Relaxed surfaces of BaSnO3 (Pm-3m)

Miller indices refer to the conventional cell with roughly a = 4.1 Å. A slab's termination, or an adsorbate's site, needn't be the most stable one. Unless it was free, the lattice is the bulk crystal's, which may come from another functional.

A (100) slab (4 Ba, 12 O and 4 Sn atoms), relaxed in r2SCAN with the first 10 atoms held:
20
Lattice="4.1311 0 0 0 4.1311 0 0 0 30.259" pbc="T T F"
Ba 0 0 12.031
O 2.066 2.066 12.031
O 2.066 0 14.097
O 0 2.066 14.097
Sn 2.066 2.066 14.097
Ba 0 0 16.162
O 2.066 2.066 16.162
O 2.066 0 18.228
O 0 2.066 18.228
Sn 2.066 2.066 18.228
O 2.066 2.066 7.905
Ba 0 0 8.028
Sn 2.066 2.066 9.944
O 2.066 0 9.966
O 0 2.066 9.966
Ba 0 0 20.341
O 2.066 2.066 20.294
O 2.066 0 22.333
O 0 2.066 22.333
Sn 2.066 2.066 22.316

A (110) slab (10 Ba, 30 O and 10 Sn atoms), relaxed in r2SCAN:
50
Lattice="5.8423 0 0 0 8.2623 0 0 0 30.4058" pbc="T T F"
O 1.261 2.066 8.168
O 4.581 6.197 8.168
Ba 0 0 9.171
Ba 0 4.131 9.171
O 2.921 0 9.411
Sn 2.732 2.066 9.434
O 2.921 4.131 9.411
Sn 3.11 6.197 9.434
O 4.497 2.066 10.554
O 1.345 6.197 10.554
O 1.588 2.066 11.067
O 4.254 6.197 11.067
O 0 0 12.251
Ba 2.921 0 12.304
Sn 5.822 2.066 12.261
O 0 4.131 12.251
Ba 2.921 4.131 12.304
Sn 0.02 6.197 12.261
O 4.31 2.066 13.675
O 1.532 6.197 13.675
O 1.375 2.066 13.805
O 4.468 6.197 13.805
Ba 0 0 15.203
O 2.921 0 15.203
Sn 2.872 2.066 15.203
Ba 0 4.131 15.203
O 2.921 4.131 15.203
Sn 2.97 6.197 15.203
O 1.375 2.066 16.601
O 4.468 6.197 16.601
O 4.31 2.066 16.731
O 1.532 6.197 16.731
Ba 2.921 0 18.102
Sn 5.822 2.066 18.145
Ba 2.921 4.131 18.102
Sn 0.02 6.197 18.145
O 0 0 18.155
O 0 4.131 18.155
O 1.588 2.066 19.338
O 4.254 6.197 19.338
O 4.497 2.066 19.852
O 1.345 6.197 19.852
O 2.921 0 20.995
Sn 2.732 2.066 20.971
O 2.921 4.131 20.995
Sn 3.11 6.197 20.971
Ba 0 0 21.235
Ba 0 4.131 21.235
O 1.261 2.066 22.238
O 4.581 6.197 22.238

A (211) slab (7 Ba, 21 O and 7 Sn atoms), relaxed in r2SCAN:
35
Lattice="5.8423 0 0 0 7.1553 0 0 0 27.6057" pbc="T T F"
O 0.086 7.141 7.461
Ba 0.063 2.273 8.614
O 3.033 2.197 8.912
Sn 0.083 5.91 8.881
O 1.532 4.771 9.532
O 4.463 4.793 9.536
O 0.083 0.091 10.395
Sn 3.005 3.535 10.358
Ba 3.004 0.072 10.454
O 1.525 2.416 11.321
O 4.492 2.426 11.332
Sn 0.085 1.222 12.128
Ba 0.083 4.728 12.15
O 3.002 4.779 12.068
O 1.547 7.151 12.945
O 4.464 7.153 12.946
O 0.093 2.385 13.803
Ba 3.006 2.385 13.803
Sn 3.005 5.963 13.803
O 1.547 4.774 14.661
O 4.464 4.773 14.659
Ba 0.083 0.043 15.456
Sn 0.085 3.548 15.478
O 3.002 7.147 15.538
O 4.492 2.345 16.274
O 1.525 2.354 16.285
Sn 3.005 1.235 17.247
O 0.083 4.68 17.21
Ba 3.004 4.698 17.151
O 4.463 7.133 18.07
O 1.532 7.154 18.074
O 3.033 2.573 18.694
Sn 0.083 6.015 18.725
Ba 0.063 2.497 18.991
O 0.086 4.784 20.145

A (210) slab (12 Ba, 36 O and 12 Sn atoms), relaxed in r2SCAN:
60
Lattice="8.2623 0 0 0 9.2375 0 0 0 26.885" pbc="T T F"
O 1.966 4.548 8.014
Ba 8.235 9.046 8.077
O 7.924 2.654 8.256
O 4.273 3.004 8.557
Sn 2.208 2.877 8.878
O 6.395 7.296 8.915
O 1.886 7.476 8.858
Sn 6.137 2.643 8.999
Ba 4.006 5.921 9.217
O 1.93 1.039 9.476
Ba 0.098 5.59 9.669
O 6.238 0.894 9.847
O 6.268 3.853 10.557
Sn 2.092 8.337 10.635
Sn 6.183 8.245 10.677
O 4.127 8.293 10.733
O 0.021 8.429 10.749
O 2.077 3.565 10.767
O 2.07 6.444 11.551
Ba 0.033 1.817 11.67
Ba 4.144 1.794 11.699
O 6.239 6.496 11.748
O 2.115 0.119 12.429
O 0.017 4.589 12.508
Sn 2.1 4.643 12.514
Sn 6.208 4.631 12.491
O 6.177 9.223 12.532
O 4.159 4.576 12.568
O 6.215 2.74 13.331
Ba 0.015 7.403 13.445
Ba 4.146 7.377 13.44
O 2.084 2.803 13.554
O 0.028 0.967 14.317
Sn 2.076 0.912 14.393
Sn 6.231 0.9 14.371
O 4.148 0.954 14.377
O 2.045 5.557 14.353
O 6.246 5.423 14.456
O 2.108 8.284 15.137
Ba 0.013 3.749 15.186
Ba 4.164 3.725 15.215
O 6.201 8.336 15.334
O 6.208 1.977 16.118
O 4.152 6.351 16.136
Sn 2.052 6.535 16.208
O 8.258 6.487 16.152
O 2.137 1.689 16.328
Sn 6.223 6.443 16.25
O 2.107 4.649 17.038
Ba 4.229 9.19 17.216
O 6.061 4.504 17.409
Ba 8.137 8.859 17.668
Sn 2.006 2.899 17.886
Sn 6.339 2.666 18.007
O 6.017 7.304 18.027
O 2.264 7.484 17.97
O 0.142 2.538 18.328
O 3.793 2.889 18.629
Ba 4.104 5.734 18.808
O 6.097 0.995 18.871

A (100) slab (16 Ba, 48 O and 16 Sn atoms), relaxed in r2SCAN:
80
Lattice="5.8423 0 0 0 11.6846 0 0 0 32.3245" pbc="T T F"
O 2.921 0.271 7.902
O 0 2.65 7.902
Ba 0 0.106 8.006
Ba 2.921 2.815 8.006
O 1.563 4.394 9.846
O 4.279 4.394 9.846
O 1.358 10.212 9.846
O 4.484 10.212 9.846
Sn 0 2.986 9.871
Sn 2.921 11.619 9.871
O 1.461 1.461 10.064
O 4.382 1.461 10.064
Sn 2.921 5.887 10.092
O 1.461 7.303 10.066
O 4.382 7.303 10.066
Sn 0 8.718 10.092
Ba 0 0.037 11.984
Ba 2.921 2.884 11.984
O 0 3.078 11.976
Ba 0 5.822 12.041
Ba 2.921 8.784 12.041
O 2.921 11.528 11.976
O 2.921 5.788 12.09
O 0 8.818 12.09
O 1.461 1.461 13.994
O 4.382 1.461 13.994
Sn 0 2.931 14.057
Sn 2.921 5.846 14.141
O 1.461 7.303 14.077
O 4.382 7.303 14.077
Sn 0 8.76 14.141
Sn 2.921 11.674 14.057
O 1.459 4.388 14.156
O 4.383 4.388 14.156
O 1.462 10.218 14.156
O 4.381 10.218 14.156
Ba 0 0 16.14
O 2.921 0.077 16.127
O 0 2.844 16.127
Ba 2.921 2.921 16.14
Ba 0 5.842 16.185
O 2.921 5.92 16.198
O 0 8.686 16.198
Ba 2.921 8.763 16.185
Sn 2.921 0.004 18.183
O 1.461 1.461 18.248
O 4.382 1.461 18.248
Sn 0 2.918 18.183
O 1.462 4.376 18.168
O 4.381 4.376 18.168
O 1.459 10.23 18.168
O 4.383 10.23 18.168
Sn 2.921 5.832 18.267
O 1.461 7.303 18.33
O 4.382 7.303 18.33
Sn 0 8.774 18.267
O 0 2.976 20.235
O 2.921 11.63 20.235
Ba 2.921 2.942 20.284
O 2.921 5.685 20.348
Ba 0 5.879 20.34
Ba 2.921 8.726 20.34
O 0 8.92 20.348
Ba 0 11.664 20.284
Sn 2.921 0.045 22.233
Sn 0 2.876 22.233
O 1.461 1.461 22.259
O 4.382 1.461 22.259
O 1.461 7.303 22.26
O 4.382 7.303 22.26
O 1.358 4.37 22.479
O 4.484 4.37 22.479
Sn 2.921 5.777 22.454
Sn 0 8.829 22.454
O 1.563 10.236 22.479
O 4.279 10.236 22.479
Ba 0 5.949 24.319
Ba 2.921 8.657 24.319
O 2.921 6.113 24.423
O 0 8.493 24.423
